VTi2 (Fd-3m)

VTi2 was modelled from WMn2 (Fd-3m; itself a constructed crystal) by replacing W by V, then replacing Mn by Ti.

Method
We optimised the atoms and lattice with plane-wave PBEsol in VASP, keeping the symmetry. We then ran all-electron LDA (VWN) (FLEUR) on the result. For comparison we relaxed it with the machine-learned potential MACE-MPA-0.

Computing times, on virtual CPUs of a shared Intel Xeon server
Method | k-points | One run
PBEsol (VASP) | 10×10×10 | not given
LDA (VWN) (FLEUR) | 10×10×10 | 10 min on 6 CPUs
MACE-MPA-0 | n/a | under 1 s on 1 CPU
PBEsol+DMFT (w2dynamics) | 14×14×14 | not given
One run is the wall time to compute the 6-atom cell from scratch, at fixed geometry with those k-points, plus any analysis of its bands, orbitals and charges, which differs between methods. DMFT's k-points and times are for primitive cells, which can have fewer atoms, and one run covers its bands and all the iterations of its loop.

A machine-learned potential finds that this structure, once disturbed, distorts and gains at least 293 meV per atom. The density of states is a broadened average over interpolated bands, and can be 20% or more from the value at the Fermi level itself. Bulk VTi2 was computed with parallel spins. At its relaxed geometry under PBEsol, one antiparallel start ends within 15 meV per magnetic atom, so the true order is left open.

Properties
Formation energy (eV/atom): PBEsol gives 0.465, MACE-MPA-0 gives 0.382
Spin moment per atom (μB): PBEsol gives 0.62, LDA (VWN) gives 0.00
Volume per atom (Å³): PBEsol gives 15.73, MACE-MPA-0 gives 15.65
Density of states at E_F (states/eV per atom): PBEsol gives 2.14, LDA (VWN) gives 2.75

It has no band gap in PBEsol, and the states at the Fermi level are mainly Ti d and V d. Dynamical mean-field theory (PBEsol+DMFT in w2dynamics; U = 3.7 eV and J = 0.57 eV on Ti d; U = 4.9 eV and J = 0.64 eV on V d) describes the paramagnet at 600 K. Such results depend on U and J. The paramagnet is a metal whose quasiparticles are damped, so its mass enhancement is rough. It has a mass enhancement of 1.9 and unscreened d moments of up to 1.7 μB.

Stability
At 0 K, PBEsol finds almost no stiffness against one strain. In PBEsol it is unstable against its elements.

Structure
The crystal is cubic, Fd-3m (No. 227, origin choice 1), with a = 7.228 Å. Its sites are Ti 16d (0.125, 0.125, 0.625); V 8a (0, 0, 0).